Relaxed point defects in MgMoN2 (P63/mmc)

Each is one defect in a periodic cell, named by the atoms that it adds and removes. Nearby atoms may have rearranged, and its site needn't be the most stable one. Unless it was free, the lattice is the bulk crystal's, which may come from another functional.

Mg in place of one N atom (Mg25Mo24N47, charge +3), loosely relaxed in r2SCAN:
96
Lattice="8.687 5.0154 0 0 10.0309 0 0 0 10.833" pbc="T T T"
Mg 5.754 4.945 0.012
Mg 4.18 7.52 0.007
Mg 1.435 7.561 -0.001
Mg 2.934 9.964 0.011
Mg 4.507 12.534 0.003
Mg 8.683 8.018 0.732
N 1.476 4.142 1.376
N 4.353 4.163 1.41
N 7.26 4.205 1.413
N 0 6.693 1.412
N 2.872 6.678 1.413
N 5.749 6.657 1.442
N 1.431 9.224 1.415
N 4.334 9.178 1.411
N 7.207 9.159 1.384
N 2.934 11.666 1.44
N 5.814 11.694 1.411
Mo 0.002 4.996 2.716
Mo 2.9 5.004 2.709
Mo 5.8 5.004 2.724
Mo 1.44 7.513 2.716
Mo 4.323 7.509 2.724
Mo 0.003 10.014 2.744
Mo 2.894 10.019 2.724
Mo 5.788 10.021 2.709
Mo 4.366 12.528 2.721
Mo 7.245 12.531 2.715
Mo 1.489 2.477 2.77
Mo 7.191 7.501 2.779
N -0.001 1.661 4.046
N 1.454 4.167 4.025
N 4.345 4.177 4.014
N 2.883 6.674 4.018
N 5.773 6.678 4.046
N 1.432 9.187 4.028
N 4.338 9.191 4.019
N 7.229 9.183 4.029
N 2.912 11.7 4.042
N 5.802 11.696 4.017
N 8.685 11.687 4.011
N 7.252 14.203 4.029
Mg 4.349 2.517 5.427
Mg 2.898 5.021 5.424
Mg 5.789 5.021 5.44
Mg 8.686 5.021 5.44
Mg 1.444 7.523 5.427
Mg 4.336 7.53 5.428
Mg 2.897 10.035 5.439
Mg 5.787 10.037 5.424
Mg 8.683 10.037 5.438
Mg 7.242 12.539 5.428
Mg 1.444 2.513 5.452
Mg 7.245 7.523 5.458
N 1.446 0.853 6.83
N 0.001 3.36 6.845
N 2.899 3.364 6.814
N 5.799 3.362 6.816
N 1.444 5.861 6.821
N 4.347 5.87 6.819
N 7.242 5.868 6.832
N 0 8.371 6.819
N 2.889 8.376 6.814
N 5.791 8.376 6.816
N 4.342 10.884 6.816
N 7.242 10.876 6.823
Mo 0.002 0.012 8.13
Mo 1.45 2.531 8.128
Mo 4.357 2.53 8.112
Mo 0.001 5.025 8.136
Mo 2.908 5.045 8.117
Mo 5.796 5.033 8.13
Mo 1.446 7.54 8.12
Mo 4.331 7.546 8.113
Mo 7.242 7.546 8.13
Mo 2.892 10.049 8.129
Mo 5.779 10.058 8.116
Mo 7.243 12.554 8.12
N 1.452 0.838 9.447
N 2.975 3.402 9.392
N 5.811 3.356 9.427
N 1.464 5.881 9.427
N 4.357 5.882 9.445
N 7.239 5.852 9.448
N 0.001 8.361 9.433
N 2.878 8.373 9.428
N 5.715 8.418 9.394
N 4.333 10.898 9.442
N 7.226 10.894 9.427
N 0.003 3.34 9.519
Mg 1.983 2.365 10.679
Mg 6.699 7.372 10.679
Mg 2.903 5.028 10.818
Mg 0.002 5.254 10.762
Mg 0.001 9.995 10.793
Mg 5.787 10.042 10.819
Mg 7.254 12.574 10.83

Mg in place of one N atom (Mg25Mo24N47, charge -1), loosely relaxed in r2SCAN:
96
Lattice="8.687 5.0154 0 0 10.0309 0 0 0 10.833" pbc="T T T"
Mg 2.892 5.023 0.011
Mg 5.763 4.959 0.024
Mg 4.203 7.516 0.027
Mg 1.423 7.552 0.011
Mg 2.926 9.974 0.027
Mg 5.796 10.04 0.014
Mg 4.484 12.533 0.028
Mg 7.263 12.566 0.012
Mg 0.002 2.781 0.943
N 1.458 4.164 1.346
N 4.344 4.173 1.403
N 7.226 4.183 1.37
N 2.86 6.687 1.4
N 5.694 6.675 1.416
N 1.461 9.2 1.371
N 4.347 9.185 1.406
N 7.226 9.174 1.352
N 2.998 11.688 1.417
N 5.825 11.704 1.404
N 8.685 11.717 1.4
Mo 8.685 5.059 2.643
Mo 2.879 5.015 2.713
Mo 5.78 5.023 2.721
Mo 1.437 7.541 2.712
Mo 4.306 7.515 2.73
Mo 2.91 10.035 2.725
Mo 5.804 10.034 2.718
Mo 8.684 10.041 2.726
Mo 4.377 12.532 2.731
Mo 7.25 12.558 2.712
Mo 1.558 2.53 2.791
Mo 7.14 7.54 2.79
N 0.001 1.692 4.028
N 4.338 4.176 4.031
N 7.228 4.2 4.017
N 0.002 6.709 4.026
N 2.87 6.691 4.03
N 1.46 9.215 4.017
N 4.348 9.192 4.034
N 5.817 11.71 4.032
N 1.442 4.226 4.065
N 5.723 6.647 4.069
N 7.242 9.242 4.062
N 2.964 11.654 4.076
Mg 0.001 0.022 5.363
Mg 1.448 2.512 5.421
Mg 0.001 5.034 5.419
Mg 2.888 5.024 5.407
Mg 5.785 5.015 5.406
Mg 1.443 7.543 5.403
Mg 4.339 7.524 5.412
Mg 7.24 7.529 5.421
Mg 2.902 10.028 5.41
Mg 5.798 10.041 5.41
Mg 4.346 12.539 5.414
Mg 7.244 12.56 5.404
N 1.45 0.845 6.815
N -0.001 3.351 6.838
N 2.897 3.355 6.815
N 5.795 3.351 6.81
N 1.441 5.861 6.826
N 4.334 5.86 6.816
N 7.238 5.862 6.812
N 0 8.37 6.807
N 2.891 8.366 6.811
N 5.789 8.37 6.814
N 4.353 10.873 6.816
N 7.246 10.876 6.826
Mo 0 0.01 8.116
Mo 1.445 2.516 8.128
Mo 4.356 2.517 8.116
Mo 2.898 5.032 8.12
Mo 5.788 5.022 8.116
Mo 1.442 7.531 8.119
Mo 4.331 7.532 8.115
Mo 7.241 7.533 8.127
Mo 2.898 10.04 8.119
Mo 5.789 10.05 8.122
Mo 8.686 10.029 8.143
Mo 7.244 12.547 8.121
N 2.962 3.382 9.403
N 7.222 5.843 9.429
N 1.453 5.869 9.436
N 4.346 5.865 9.438
N 0.001 8.367 9.427
N 2.885 8.365 9.426
N 5.724 8.397 9.4
N 1.467 10.859 9.43
N 4.343 10.882 9.443
N 7.235 10.884 9.439
N 5.805 13.381 9.429
N 8.686 8.316 9.53
Mg 1.927 2.382 10.722
Mg 6.763 7.4 10.721
Mg 0 0 10.817
Mg 0.002 5.137 10.814

Mg in place of one Mo atom (Mg25Mo23N48, charge -1, atomic moments summing to 2.5 μB), loosely relaxed in r2SCAN:
96
Lattice="8.687 5.0154 0 0 10.0309 0 0 0 10.833" pbc="T T T"
Mg 1.429 2.503 0.003
Mg 4.335 2.503 0.002
Mg 0 5.026 0.002
Mg 5.806 5.002 0.005
Mg 1.454 7.542 0.003
Mg 4.354 7.517 0.003
Mg 7.258 7.517 0.005
Mg 2.883 10.016 0.003
Mg 7.234 12.558 0.003
Mg 0.003 10.03 0.083
N 0.003 1.739 1.374
N 2.879 1.664 1.403
N 1.447 4.202 1.394
N 4.324 4.174 1.396
N 2.912 6.676 1.392
N 5.806 6.679 1.401
N 1.508 9.161 1.37
N 4.363 9.186 1.392
N 7.235 9.215 1.395
N 5.773 11.692 1.395
N 8.685 11.721 1.402
N 7.182 14.175 1.375
Mo 1.431 2.544 2.705
Mo 4.326 2.5 2.705
Mo 2.893 5.018 2.706
Mo 5.77 4.985 2.706
Mo 1.488 7.519 2.706
Mo 4.359 7.514 2.706
Mo 7.255 7.557 2.706
Mg 0.003 10.03 2.706
Mo 2.921 9.998 2.706
Mo 5.789 10.031 2.706
Mo 8.685 10.051 2.706
Mo 7.201 12.535 2.705
N 0.002 1.739 4.038
N 2.88 1.663 4.008
N 1.449 4.202 4.018
N 4.325 4.173 4.015
N 2.913 6.675 4.019
N 5.807 6.678 4.01
N 1.509 9.161 4.041
N 4.364 9.185 4.019
N 7.236 9.214 4.016
N 5.773 11.691 4.017
N 8.686 11.721 4.009
N 7.182 14.176 4.037
Mg 0.002 10.03 5.328
Mg 1.429 2.503 5.407
Mg 4.335 2.503 5.41
Mg 0 5.026 5.41
Mg 2.895 5.016 5.415
Mg 5.806 5.002 5.408
Mg 1.454 7.542 5.409
Mg 4.354 7.517 5.409
Mg 7.258 7.517 5.408
Mg 2.883 10.016 5.409
Mg 5.791 10.032 5.415
Mg 7.234 12.558 5.407
N 1.447 0.834 6.815
N 2.892 3.342 6.81
N 5.784 3.339 6.818
N 0 3.353 6.818
N 4.347 5.848 6.81
N 7.243 5.849 6.814
N 1.449 5.856 6.811
N 0.001 8.362 6.815
N 2.908 8.353 6.818
N 5.797 8.358 6.81
N 4.341 10.864 6.811
N 7.24 10.871 6.809
Mo 0.001 0 8.122
Mo 1.444 2.509 8.122
Mo 4.341 2.507 8.122
Mo 0 5.018 8.122
Mo 2.897 5.015 8.122
Mo 5.792 5.014 8.123
Mo 1.453 7.526 8.122
Mo 4.351 7.519 8.122
Mo 7.241 7.524 8.122
Mo 2.896 10.026 8.122
Mo 5.793 10.03 8.122
Mo 7.237 12.541 8.122
N 2.892 3.342 9.435
N 5.784 3.339 9.427
N 0.001 3.353 9.427
N 4.347 5.847 9.436
N 7.243 5.849 9.431
N 1.45 5.855 9.433
N 0.002 8.362 9.429
N 2.908 8.353 9.426
N 5.797 8.358 9.436
N 1.447 10.865 9.429
N 4.342 10.864 9.434
N 7.24 10.871 9.435
Mg 2.895 5.016 10.83
Mg 5.791 10.031 10.83

Mo in place of one N atom (Mg24Mo25N47, charge +1, atomic moments summing to 1.7 μB), loosely relaxed in r2SCAN:
96
Lattice="8.687 5.0154 0 0 10.0309 0 0 0 10.833" pbc="T T T"
Mg 5.768 4.95 0.01
Mg 1.418 7.544 0.002
Mg 4.197 7.523 0.015
Mg 2.919 9.966 0.011
Mg 4.491 12.538 0.013
Mg 7.271 12.559 0.002
Mo 0 2.601 1.078
N 1.432 4.186 1.388
N 4.342 4.176 1.403
N 7.239 4.21 1.39
N 0 6.703 1.403
N 2.864 6.694 1.405
N 5.708 6.681 1.433
N 1.446 9.226 1.391
N 4.343 9.191 1.405
N 7.248 9.198 1.383
N 2.981 11.694 1.43
N 5.823 11.707 1.405
Mo 0 0.063 2.693
Mo 2.902 5.031 2.72
Mo 5.78 5.014 2.717
Mo 1.434 7.548 2.712
Mo 4.3 7.526 2.729
Mo 2.905 10.029 2.718
Mo 5.786 10.047 2.72
Mo 8.686 10.071 2.73
Mo 4.386 12.542 2.726
Mo 7.253 12.564 2.712
Mo 1.584 2.541 2.826
Mo 7.105 7.56 2.827
N 4.344 4.186 4.024
N 7.24 4.204 4.011
N 0 6.711 4.023
N 2.872 6.699 4.027
N 1.446 9.219 4.011
N 4.342 9.199 4.026
N 5.812 11.716 4.025
N 0 1.703 4.065
N 1.455 4.223 4.056
N 5.727 6.649 4.073
N 7.232 9.239 4.056
N 2.96 11.664 4.076
Mg 0 0.016 5.396
Mg 4.349 2.513 5.422
Mg 0 5.035 5.438
Mg 2.897 5.032 5.421
Mg 5.787 5.017 5.419
Mg 1.443 7.54 5.415
Mg 4.337 7.528 5.423
Mg 2.9 10.032 5.419
Mg 5.789 10.047 5.421
Mg 7.243 12.556 5.416
Mg 1.443 2.511 5.457
Mg 7.245 7.526 5.459
N 1.45 0.839 6.808
N 0 3.359 6.833
N 2.903 3.361 6.807
N 5.798 3.35 6.806
N 1.444 5.861 6.823
N 4.338 5.864 6.814
N 7.238 5.855 6.807
N 0 8.363 6.809
N 2.889 8.365 6.806
N 5.785 8.376 6.807
N 4.351 10.878 6.813
N 7.244 10.876 6.823
Mo 0 0.002 8.108
Mo 1.45 2.517 8.11
Mo 4.359 2.522 8.109
Mo 0.001 5.015 8.14
Mo 2.904 5.038 8.116
Mo 5.789 5.021 8.111
Mo 1.444 7.53 8.12
Mo 4.329 7.537 8.11
Mo 7.238 7.533 8.11
Mo 2.899 10.036 8.111
Mo 5.784 10.054 8.116
Mo 7.243 12.545 8.12
N 2.973 3.395 9.388
N 7.218 5.83 9.397
N 1.455 5.862 9.438
N 4.355 5.873 9.441
N 0.001 8.364 9.425
N 2.882 8.365 9.424
N 5.717 8.411 9.387
N 1.471 10.845 9.397
N 4.336 10.889 9.44
N 7.235 10.877 9.437
N 5.808 13.38 9.424
N 0.003 3.301 9.49
Mg 1.945 2.355 10.642
Mg 6.742 7.372 10.643
Mg -0.001 0.004 10.797
Mg 2.902 5.031 10.827
Mg 0 5.088 10.798
Mg 5.786 10.047 10.828

Mo in place of one N atom (Mg24Mo25N47, charge +3), loosely relaxed in r2SCAN:
96
Lattice="8.687 5.0154 0 0 10.0309 0 0 0 10.833" pbc="T T T"
Mg 5.779 4.956 0.006
Mg 4.19 7.532 0.003
Mg 2.907 9.972 0.008
Mg 4.506 12.547 0.001
Mo 0.01 2.546 1.068
N 1.398 4.141 1.369
N 4.342 4.175 1.401
N 7.237 4.191 1.396
N 0 6.683 1.407
N 2.871 6.681 1.407
N 5.762 6.678 1.433
N 7.291 9.132 1.362
N 1.445 9.211 1.398
N 4.342 9.187 1.405
N 2.92 11.689 1.426
N 5.816 11.692 1.403
Mo 0.001 0.05 2.693
Mo 2.906 5.02 2.713
Mo 5.789 5.004 2.714
Mo 1.434 7.532 2.71
Mo 4.31 7.522 2.721
Mo 2.895 10.02 2.715
Mo 5.787 10.03 2.715
Mo 8.686 10.055 2.735
Mo 4.368 12.538 2.717
Mo 7.247 12.548 2.708
Mo 1.564 2.533 2.855
Mo 7.12 7.547 2.857
N 4.343 4.185 4.009
N 7.241 4.195 4.001
N 2.878 6.688 4.012
N 1.442 9.21 4.004
N 4.34 9.196 4.011
N 5.8 11.706 4.01
N 8.684 11.712 4.013
N 0.001 1.699 4.084
N 1.452 4.214 4.056
N 5.737 6.651 4.067
N 7.232 9.23 4.057
N 2.947 11.665 4.069
Mg -0.001 0.015 5.414
Mg 4.349 2.516 5.424
Mg 2.898 5.035 5.424
Mg 5.793 5.022 5.428
Mg 1.442 7.54 5.419
Mg 4.336 7.531 5.426
Mg 2.896 10.036 5.431
Mg 5.784 10.051 5.424
Mg 8.685 10.053 5.449
Mg 7.243 12.554 5.419
Mg 1.44 2.513 5.485
Mg 7.248 7.529 5.488
N 1.449 0.849 6.824
N 0.001 3.37 6.845
N 2.905 3.372 6.808
N 5.802 3.363 6.809
N 1.443 5.868 6.825
N 4.345 5.875 6.818
N 7.24 5.864 6.819
N 0 8.371 6.815
N 2.886 8.38 6.811
N 5.783 8.384 6.81
N 4.344 10.887 6.819
N 7.243 10.882 6.825
Mo 0.001 0.016 8.119
Mo 1.451 2.532 8.116
Mo 4.365 2.534 8.105
Mo 0.002 5.027 8.14
Mo 5.794 5.036 8.123
Mo 2.909 5.051 8.108
Mo 1.443 7.536 8.118
Mo 4.326 7.55 8.107
Mo 7.241 7.545 8.117
Mo 2.894 10.051 8.127
Mo 5.78 10.064 8.11
Mo 7.247 12.55 8.118
N 1.44 0.842 9.431
N 2.99 3.424 9.372
N 5.815 3.359 9.418
N 1.46 5.864 9.43
N 4.358 5.888 9.436
N 7.245 5.852 9.422
N 0.001 8.355 9.418
N 2.875 8.374 9.42
N 5.703 8.432 9.377
N 4.33 10.905 9.436
N 7.232 10.878 9.431
N 0.006 3.306 9.5
Mg 1.973 2.421 10.621
Mg 6.73 7.425 10.628
Mg 2.919 5.046 10.81
Mg 0.001 5.083 10.788
Mg 1.421 7.526 10.828
Mg 5.771 10.054 10.814
Mg 7.268 12.538 10.827
Mg 8.679 14.966 10.787

Mo in place of one N atom (Mg24Mo25N47, charge -1), loosely relaxed in r2SCAN:
96
Lattice="8.687 5.0154 0 0 10.0309 0 0 0 10.833" pbc="T T T"
Mg 4.308 2.527 0.011
Mg 2.893 4.978 0.01
Mg 0.048 5.072 0.019
Mg 1.521 7.433 0.023
Mg 4.345 7.522 0.009
Mg 2.967 10.045 0.02
Mg 5.747 10.144 0.024
Mg 7.238 12.541 0.012
Mo 7.86 6.21 1.244
N 2.878 1.661 1.393
N 1.427 4.172 1.391
N 4.317 4.166 1.396
N 0.015 6.699 1.406
N 2.914 6.657 1.401
N 5.742 6.664 1.376
N 1.538 9.097 1.418
N 4.362 9.205 1.408
N 7.198 9.327 1.421
N 5.768 11.733 1.402
N 7.192 14.18 1.384
Mo 1.396 2.479 2.687
Mo 4.321 2.512 2.716
Mo 2.887 4.995 2.716
Mo 5.74 4.985 2.719
Mo 1.492 7.483 2.733
Mo 4.336 7.518 2.726
Mo 2.918 10.017 2.724
Mo 5.778 10.091 2.735
Mo 8.684 10.06 2.724
Mo 7.229 12.539 2.727
Mo 7.134 7.687 2.801
Mo 0.087 9.856 2.803
N 2.886 1.667 4.02
N 1.438 4.176 4.021
N 4.323 4.168 4.032
N 0.011 6.697 4.038
N 2.908 6.659 4.042
N 5.756 6.672 4.049
N 4.357 9.204 4.039
N 5.773 11.727 4.043
N 8.677 6.682 4.059
N 1.554 9.15 4.103
N 7.254 9.311 4.102
N 7.208 14.189 4.054
Mg 0.014 0.016 5.426
Mg 1.445 2.506 5.383
Mg 4.339 2.511 5.413
Mg 0.015 5.036 5.414
Mg 2.896 5.011 5.413
Mg 5.794 5.017 5.419
Mg 1.467 7.525 5.424
Mg 4.351 7.524 5.415
Mg 7.26 7.527 5.424
Mg 2.921 10.034 5.414
Mg 5.804 10.049 5.426
Mg 7.243 12.546 5.416
N 0.018 3.359 6.799
N 2.911 3.352 6.809
N 5.799 3.353 6.823
N 1.467 5.859 6.81
N 4.357 5.853 6.823
N 7.248 5.857 6.823
N 0.01 8.357 6.807
N 2.917 8.354 6.818
N 5.797 8.367 6.808
N 1.471 10.874 6.799
N 4.359 10.881 6.81
N 7.246 10.888 6.821
Mo 1.464 2.518 8.108
Mo 4.355 2.519 8.123
Mo 0.015 5.032 8.107
Mo 2.911 5.018 8.123
Mo 5.814 5.025 8.134
Mo 1.465 7.522 8.116
Mo 4.35 7.528 8.122
Mo 7.257 7.534 8.104
Mo 0.019 10.04 8.103
Mo 2.918 10.033 8.107
Mo 5.799 10.048 8.117
Mo 7.245 12.542 8.123
N 2.901 3.346 9.429
N 0.021 3.397 9.379
N 1.468 5.852 9.428
N 4.351 5.855 9.437
N 0.021 8.305 9.404
N 2.904 8.362 9.443
N 5.757 8.401 9.401
N 1.506 10.857 9.38
N 4.352 10.881 9.429
N 7.248 10.869 9.441
N 5.799 13.376 9.44
N 7.302 5.883 9.476
Mg 7.185 7.966 10.678
Mg 0.353 9.768 10.673
Mg 1.373 2.466 10.823
Mg 5.761 5 10.803

Mo in place of one N atom (Mg24Mo25N47, charge -3), loosely relaxed in r2SCAN:
96
Lattice="8.687 5.0154 0 0 10.0309 0 0 0 10.833" pbc="T T T"
Mg 0 0.103 0.009
Mg 2.896 5.041 0.008
Mg 5.788 5.002 0.021
Mg 4.265 7.533 0.02
Mg 1.417 7.551 0.004
Mg 2.902 10.019 0.023
Mg 5.792 10.056 0.01
Mg 4.423 12.547 0.019
Mg 7.271 12.564 0.005
N 1.457 4.216 1.336
N 7.229 9.233 1.329
N 4.349 4.177 1.394
N 7.24 4.211 1.39
N 0.002 6.736 1.369
N 2.853 6.704 1.382
N 5.649 6.673 1.402
N 1.445 9.229 1.392
N 4.34 9.19 1.398
N 3.039 11.692 1.402
N 5.833 11.716 1.38
Mo 8.684 7.526 1.501
Mo -0.001 0.049 2.711
Mo 2.881 5.033 2.715
Mo 5.758 5.01 2.723
Mo 1.43 7.544 2.707
Mo 4.263 7.506 2.729
Mo 2.928 10.026 2.726
Mo 5.805 10.051 2.719
Mo 8.685 10.105 2.681
Mo 4.427 12.519 2.726
Mo 7.259 12.556 2.709
Mo 1.734 2.519 2.828
Mo 6.953 7.532 2.832
N 4.341 4.165 4.034
N 7.232 4.189 4.031
N 0.004 6.72 4.031
N 2.854 6.695 4.041
N 1.454 9.207 4.031
N 4.341 9.181 4.039
N 5.837 11.714 4.043
N 1.467 4.225 4.052
N 5.656 6.599 4.129
N 8.685 6.686 4.088
N 7.22 9.239 4.052
N 3.03 11.618 4.129
Mg 0 0.013 5.395
Mg 1.433 2.497 5.415
Mg 0.001 5.024 5.37
Mg 2.89 5.02 5.4
Mg 5.778 4.996 5.416
Mg 1.441 7.537 5.404
Mg 4.327 7.518 5.422
Mg 7.253 7.513 5.417
Mg 2.91 10.013 5.416
Mg 5.797 10.035 5.401
Mg 4.36 12.532 5.42
Mg 7.247 12.552 5.404
N 5.791 3.348 6.806
N 0 3.364 6.765
N 2.905 3.355 6.798
N 7.232 5.847 6.797
N 1.449 5.874 6.799
N 4.326 5.851 6.82
N 0 8.37 6.808
N 2.895 8.363 6.805
N 5.781 8.37 6.799
N 1.456 10.863 6.799
N 4.362 10.871 6.817
N 7.236 10.889 6.797
Mo -0.001 0.013 8.115
Mo 1.439 2.521 8.084
Mo 4.351 2.511 8.116
Mo 0 5.022 8.082
Mo 2.89 5.029 8.115
Mo 5.785 5.021 8.111
Mo 1.445 7.541 8.118
Mo 4.332 7.527 8.117
Mo 7.247 7.538 8.085
Mo 2.904 10.041 8.111
Mo 5.797 10.045 8.115
Mo 7.241 12.553 8.118
N 0.001 3.353 9.36
N 2.934 3.37 9.407
N 5.799 3.351 9.434
N 1.442 5.861 9.423
N 4.34 5.86 9.436
N 7.214 5.853 9.397
N 0.001 8.378 9.427
N 2.891 8.371 9.432
N 5.752 8.386 9.405
N 1.475 10.87 9.398
N 4.352 10.879 9.44
N 7.25 10.876 9.42
Mg 1.704 2.458 10.697
Mg 6.98 7.475 10.697
Mg 0.001 4.972 10.79

Mo in place of one N atom (Mg24Mo25N47, charge +2, atomic moments summing to 0.8 μB), loosely relaxed in r2SCAN:
96
Lattice="8.687 5.0154 0 0 10.0309 0 0 0 10.833" pbc="T T T"
Mg 5.78 4.959 0.007
Mg 4.194 7.527 0.005
Mg 2.915 9.973 0.002
Mg 4.484 12.546 0.005
Mo 8.665 7.551 1.082
N 1.391 4.135 1.368
N 4.346 4.181 1.404
N 7.248 4.204 1.394
N 0.001 6.69 1.408
N 2.873 6.683 1.405
N 5.777 6.689 1.428
N 1.444 9.218 1.395
N 4.339 9.191 1.404
N 7.264 9.171 1.372
N 2.939 11.699 1.431
N 5.814 11.704 1.404
Mo 0.003 0.054 2.704
Mo 2.899 5.021 2.717
Mo 5.797 5.011 2.716
Mo 1.439 7.536 2.71
Mo 4.315 7.528 2.721
Mo 2.895 10.024 2.714
Mo 5.787 10.039 2.718
Mo 8.686 10.061 2.732
Mo 4.375 12.548 2.72
Mo 7.249 12.555 2.71
Mo 1.569 2.539 2.845
Mo 7.116 7.57 2.869
N 4.346 4.19 4.014
N 7.24 4.198 4.014
N 0 6.704 4.014
N 2.882 6.693 4.016
N 1.449 9.21 4.01
N 4.34 9.201 4.014
N 5.803 11.714 4.016
N 0.001 1.704 4.086
N 1.454 4.221 4.057
N 5.738 6.654 4.072
N 7.231 9.242 4.065
N 2.949 11.67 4.069
Mg 0.001 0.013 5.409
Mg 4.35 2.517 5.424
Mg 0 5.04 5.446
Mg 2.9 5.035 5.425
Mg 5.79 5.017 5.428
Mg 1.445 7.539 5.417
Mg 4.337 7.53 5.424
Mg 2.898 10.033 5.424
Mg 5.786 10.053 5.425
Mg 7.242 12.556 5.418
Mg 1.443 2.514 5.473
Mg 7.247 7.529 5.482
N 1.45 0.842 6.813
N 0.002 3.363 6.837
N 2.906 3.366 6.807
N 5.8 3.356 6.811
N 1.446 5.863 6.824
N 4.343 5.867 6.816
N 7.239 5.858 6.816
N 0 8.367 6.81
N 2.888 8.367 6.805
N 5.783 8.381 6.805
N 4.347 10.884 6.811
N 7.244 10.881 6.823
Mo 0.001 0.008 8.113
Mo 1.452 2.522 8.11
Mo 4.36 2.526 8.108
Mo 0.002 5.019 8.141
Mo 2.907 5.043 8.115
Mo 5.794 5.027 8.119
Mo 1.442 7.531 8.118
Mo 4.327 7.542 8.106
Mo 7.239 7.539 8.109
Mo 2.898 10.041 8.111
Mo 5.782 10.062 8.111
Mo 7.246 12.548 8.12
N 2.979 3.403 9.384
N 7.23 5.845 9.416
N 1.456 5.861 9.437
N 4.358 5.881 9.443
N 0.002 8.36 9.425
N 2.878 8.367 9.421
N 5.7 8.431 9.374
N 1.475 10.85 9.402
N 4.333 10.896 9.438
N 7.235 10.877 9.435
N 5.811 13.383 9.424
N -0.001 3.303 9.487
Mg 1.93 2.385 10.629
Mg 6.731 7.426 10.613
Mg 2.905 5.032 10.819
Mg 1.422 7.53 10.829
Mg 0.012 9.986 10.787
Mg 5.779 10.059 10.822
Mg 8.684 10.088 10.795
Mg 7.266 12.548 10.83

Mo in place of one N atom (Mg24Mo25N47, charge -2, atomic moments summing to 0.9 μB), loosely relaxed in r2SCAN:
96
Lattice="8.687 5.0154 0 0 10.0309 0 0 0 10.833" pbc="T T T"
Mg 4.312 2.528 0.008
Mg 2.898 4.979 0.009
Mg 0.038 5.057 0.022
Mg 1.513 7.442 0.024
Mg 4.343 7.519 0.012
Mg 2.95 10.042 0.023
Mg 5.752 10.129 0.024
Mg 7.235 12.541 0.013
Mo 7.914 6.243 1.348
N 2.878 1.662 1.393
N 1.431 4.173 1.391
N 4.311 4.161 1.379
N 0.017 6.696 1.403
N 2.915 6.655 1.394
N 5.754 6.681 1.356
N 1.543 9.089 1.412
N 4.361 9.206 1.406
N 7.195 9.335 1.413
N 5.769 11.736 1.395
N 7.214 14.184 1.365
Mo 1.405 2.484 2.699
Mo 4.325 2.514 2.713
Mo 2.894 4.997 2.715
Mo 5.726 4.978 2.707
Mo 1.504 7.477 2.733
Mo 4.342 7.512 2.724
Mo 2.923 10.015 2.727
Mo 5.778 10.103 2.734
Mo 8.685 10.063 2.725
Mo 7.229 12.546 2.723
Mo 7.13 7.726 2.81
Mo 0.118 9.832 2.811
N 1.443 4.181 4.027
N 4.322 4.164 4.038
N 0.017 6.7 4.038
N 2.914 6.655 4.046
N 4.362 9.206 4.04
N 2.893 11.697 4.026
N 5.775 11.734 4.045
N 0.003 1.673 4.072
N 5.762 6.681 4.05
N 1.574 9.141 4.115
N 7.256 9.333 4.116
N 7.217 14.188 4.054
Mg 0.014 0.02 5.421
Mg 1.446 2.507 5.387
Mg 4.34 2.513 5.411
Mg 0.018 5.04 5.416
Mg 2.898 5.01 5.411
Mg 5.796 5.018 5.397
Mg 1.471 7.522 5.424
Mg 4.356 7.522 5.409
Mg 7.263 7.525 5.419
Mg 2.925 10.034 5.416
Mg 5.802 10.052 5.425
Mg 7.245 12.55 5.409
N 2.904 3.349 6.81
N 5.793 3.349 6.813
N 0.014 3.36 6.8
N 1.462 5.858 6.81
N 4.348 5.853 6.812
N 7.243 5.854 6.8
N 0.009 8.357 6.806
N 2.917 8.352 6.819
N 5.794 8.369 6.806
N 1.469 10.872 6.801
N 4.356 10.878 6.81
N 7.245 10.89 6.821
Mo 0.009 0.009 8.098
Mo 1.455 2.513 8.112
Mo 4.348 2.517 8.121
Mo 0.008 5.03 8.111
Mo 2.906 5.016 8.121
Mo 5.806 5.025 8.114
Mo 1.464 7.523 8.118
Mo 4.35 7.524 8.12
Mo 7.25 7.526 8.097
Mo 2.91 10.03 8.111
Mo 5.799 10.047 8.118
Mo 7.242 12.543 8.12
N 2.896 3.343 9.429
N 5.797 3.349 9.435
N 0.01 3.387 9.39
N 1.463 5.85 9.431
N 4.352 5.852 9.432
N 7.277 5.871 9.429
N 0.016 8.311 9.406
N 2.904 8.358 9.442
N 5.757 8.396 9.403
N 1.49 10.853 9.392
N 4.348 10.878 9.431
N 7.246 10.872 9.441
Mg 7.17 7.894 10.692
Mg 0.287 9.789 10.691
Mg 1.378 2.468 10.832
Mg 5.794 5.018 10.803
